Relaxed structures: SrAu5

In SrAu5, every Sr atom was replaced by Ca, Ba or La. Each began in the structure of SrAu5, and the atoms and the lattice relaxed within its symmetry.

SrAu5 (F-43m), relaxed in PBEsol (our DFT code):
{"group": "F-43m", "cell": {"a": 7.808}, "sites": [["Au", "4c", 0.25, 0.25, 0.25], ["Au", "16e", 0.1245, 0.1245, 0.6245], ["Sr", "4a", 0, 0, 0]]}

SrAu5 (F-43m), relaxed in vdW-DF3-opt1 (Quantum ESPRESSO):
{"group": "F-43m", "cell": {"a": 7.849}, "sites": [["Au", "4c", 0.25, 0.25, 0.25], ["Au", "16e", 0.1245, 0.1245, 0.6245], ["Sr", "4a", 0, 0, 0]]}

SrAu5 (F-43m), relaxed in LDA (Quantum ESPRESSO):
{"group": "F-43m", "cell": {"a": 7.724}, "sites": [["Au", "4c", 0.25, 0.25, 0.25], ["Au", "16e", 0.1245, 0.1245, 0.6245], ["Sr", "4a", 0, 0, 0]]}

SrAu5 (F-43m), relaxed in r2SCAN+rVV10 (VASP):
{"group": "F-43m", "cell": {"a": 7.864}, "sites": [["Au", "4c", 0.25, 0.25, 0.25], ["Au", "16e", 0.1245, 0.1245, 0.6245], ["Sr", "4a", 0, 0, 0]]}

SrAu5 (F-43m), relaxed in HSE06 (our DFT code):
{"group": "F-43m", "cell": {"a": 7.913}, "sites": [["Au", "4c", 0.25, 0.25, 0.25], ["Au", "16e", 0.1245, 0.1245, 0.6245], ["Sr", "4a", 0, 0, 0]]}

SrAu5 (F-43m), relaxed in HSE12s (our DFT code):
{"group": "F-43m", "cell": {"a": 7.921}, "sites": [["Au", "4c", 0.25, 0.25, 0.25], ["Au", "16e", 0.1245, 0.1245, 0.6245], ["Sr", "4a", 0, 0, 0]]}

CaAu5 (F-43m), relaxed in r2SCAN (our DFT code):
{"group": "F-43m", "cell": {"a": 7.794}, "sites": [["Au", "4c", 0.25, 0.25, 0.25], ["Au", "16e", 0.1247, 0.1247, 0.6247], ["Ca", "4a", 0, 0, 0]]}

CaAu5 (F-43m), relaxed in LDA (Quantum ESPRESSO):
{"group": "F-43m", "cell": {"a": 7.637}, "sites": [["Au", "4c", 0.25, 0.25, 0.25], ["Au", "16e", 0.1247, 0.1247, 0.6247], ["Ca", "4a", 0, 0, 0]]}

CaAu5 (F-43m), relaxed in r2SCAN+rVV10 (VASP):
{"group": "F-43m", "cell": {"a": 7.767}, "sites": [["Au", "4c", 0.25, 0.25, 0.25], ["Au", "16e", 0.1247, 0.1247, 0.6247], ["Ca", "4a", 0, 0, 0]]}

CaAu5 (F-43m), relaxed in HSE06 (our DFT code):
{"group": "F-43m", "cell": {"a": 7.815}, "sites": [["Au", "4c", 0.25, 0.25, 0.25], ["Au", "16e", 0.1247, 0.1247, 0.6247], ["Ca", "4a", 0, 0, 0]]}

CaAu5 (F-43m), relaxed in HSE12s (our DFT code):
{"group": "F-43m", "cell": {"a": 7.825}, "sites": [["Au", "4c", 0.25, 0.25, 0.25], ["Au", "16e", 0.1247, 0.1247, 0.6247], ["Ca", "4a", 0, 0, 0]]}

BaAu5 (F-43m), unstable to distortion according to a learned potential, relaxed in r2SCAN (our DFT code):
{"group": "F-43m", "cell": {"a": 8.027}, "sites": [["Au", "4c", 0.25, 0.25, 0.25], ["Au", "16e", 0.124, 0.124, 0.624], ["Ba", "4a", 0, 0, 0]]}

BaAu5 (F-43m), unstable to distortion according to a learned potential, relaxed in PBEsol (our DFT code):
{"group": "F-43m", "cell": {"a": 7.917}, "sites": [["Au", "4c", 0.25, 0.25, 0.25], ["Au", "16e", 0.1241, 0.1241, 0.6241], ["Ba", "4a", 0, 0, 0]]}

BaAu5 (F-43m), unstable to distortion according to a learned potential, relaxed in LDA (Quantum ESPRESSO):
{"group": "F-43m", "cell": {"a": 7.84}, "sites": [["Au", "4c", 0.25, 0.25, 0.25], ["Au", "16e", 0.1241, 0.1241, 0.6241], ["Ba", "4a", 0, 0, 0]]}

BaAu5 (F-43m), unstable to distortion according to a learned potential, relaxed in r2SCAN+rVV10 (VASP):
{"group": "F-43m", "cell": {"a": 7.987}, "sites": [["Au", "4c", 0.25, 0.25, 0.25], ["Au", "16e", 0.1241, 0.1241, 0.6241], ["Ba", "4a", 0, 0, 0]]}

BaAu5 (F-43m), unstable to distortion according to a learned potential, relaxed in HSE06 (our DFT code):
{"group": "F-43m", "cell": {"a": 8.035}, "sites": [["Au", "4c", 0.25, 0.25, 0.25], ["Au", "16e", 0.1241, 0.1241, 0.6241], ["Ba", "4a", 0, 0, 0]]}

BaAu5 (F-43m), unstable to distortion according to a learned potential, relaxed in HSE12s (our DFT code):
{"group": "F-43m", "cell": {"a": 8.046}, "sites": [["Au", "4c", 0.25, 0.25, 0.25], ["Au", "16e", 0.1241, 0.1241, 0.6241], ["Ba", "4a", 0, 0, 0]]}

LaAu5 (F-43m), relaxed in vdW-DF3-opt1 (Quantum ESPRESSO):
{"group": "F-43m", "cell": {"a": 7.836}, "sites": [["Au", "4c", 0.25, 0.25, 0.25], ["Au", "16e", 0.1244, 0.1244, 0.6244], ["La", "4a", 0, 0, 0]]}

LaAu5 (F-43m), relaxed in LDA (Quantum ESPRESSO):
{"group": "F-43m", "cell": {"a": 7.722}, "sites": [["Au", "4c", 0.25, 0.25, 0.25], ["Au", "16e", 0.1244, 0.1244, 0.6244], ["La", "4a", 0, 0, 0]]}

LaAu5 (F-43m), relaxed in r2SCAN+rVV10 (VASP):
{"group": "F-43m", "cell": {"a": 7.85}, "sites": [["Au", "4c", 0.25, 0.25, 0.25], ["Au", "16e", 0.1244, 0.1244, 0.6244], ["La", "4a", 0, 0, 0]]}

LaAu5 (F-43m), relaxed in HSE12s (our DFT code):
{"group": "F-43m", "cell": {"a": 7.889}, "sites": [["Au", "4c", 0.25, 0.25, 0.25], ["Au", "16e", 0.1243, 0.1243, 0.6243], ["La", "4a", 0, 0, 0]]}

CaAu5 (F-43m), held on the lattice of SrAu5, relaxed in r2SCAN (our DFT code):
{"group": "F-43m", "cell": {"a": 7.895}, "sites": [["Au", "4c", 0.25, 0.25, 0.25], ["Au", "16e", 0.1247, 0.1247, 0.6247], ["Ca", "4a", 0, 0, 0]]}

CaAu5 (F-43m), held on the lattice of SrAu5, relaxed in PBEsol (our DFT code):
{"group": "F-43m", "cell": {"a": 7.808}, "sites": [["Au", "4c", 0.25, 0.25, 0.25], ["Au", "16e", 0.1247, 0.1247, 0.6247], ["Ca", "4a", 0, 0, 0]]}

CaAu5 (F-43m), held on the lattice of SrAu5, relaxed in LDA (Quantum ESPRESSO):
{"group": "F-43m", "cell": {"a": 7.724}, "sites": [["Au", "4c", 0.25, 0.25, 0.25], ["Au", "16e", 0.1247, 0.1247, 0.6247], ["Ca", "4a", 0, 0, 0]]}

CaAu5 (F-43m), held on the lattice of SrAu5, relaxed in r2SCAN+rVV10 (VASP):
{"group": "F-43m", "cell": {"a": 7.864}, "sites": [["Au", "4c", 0.25, 0.25, 0.25], ["Au", "16e", 0.1247, 0.1247, 0.6247], ["Ca", "4a", 0, 0, 0]]}

CaAu5 (F-43m), held on the lattice of SrAu5, relaxed in HSE06 (our DFT code):
{"group": "F-43m", "cell": {"a": 7.912}, "sites": [["Au", "4c", 0.25, 0.25, 0.25], ["Au", "16e", 0.1247, 0.1247, 0.6247], ["Ca", "4a", 0, 0, 0]]}

CaAu5 (F-43m), held on the lattice of SrAu5, relaxed in HSE12s (our DFT code):
{"group": "F-43m", "cell": {"a": 7.921}, "sites": [["Au", "4c", 0.25, 0.25, 0.25], ["Au", "16e", 0.1247, 0.1247, 0.6247], ["Ca", "4a", 0, 0, 0]]}
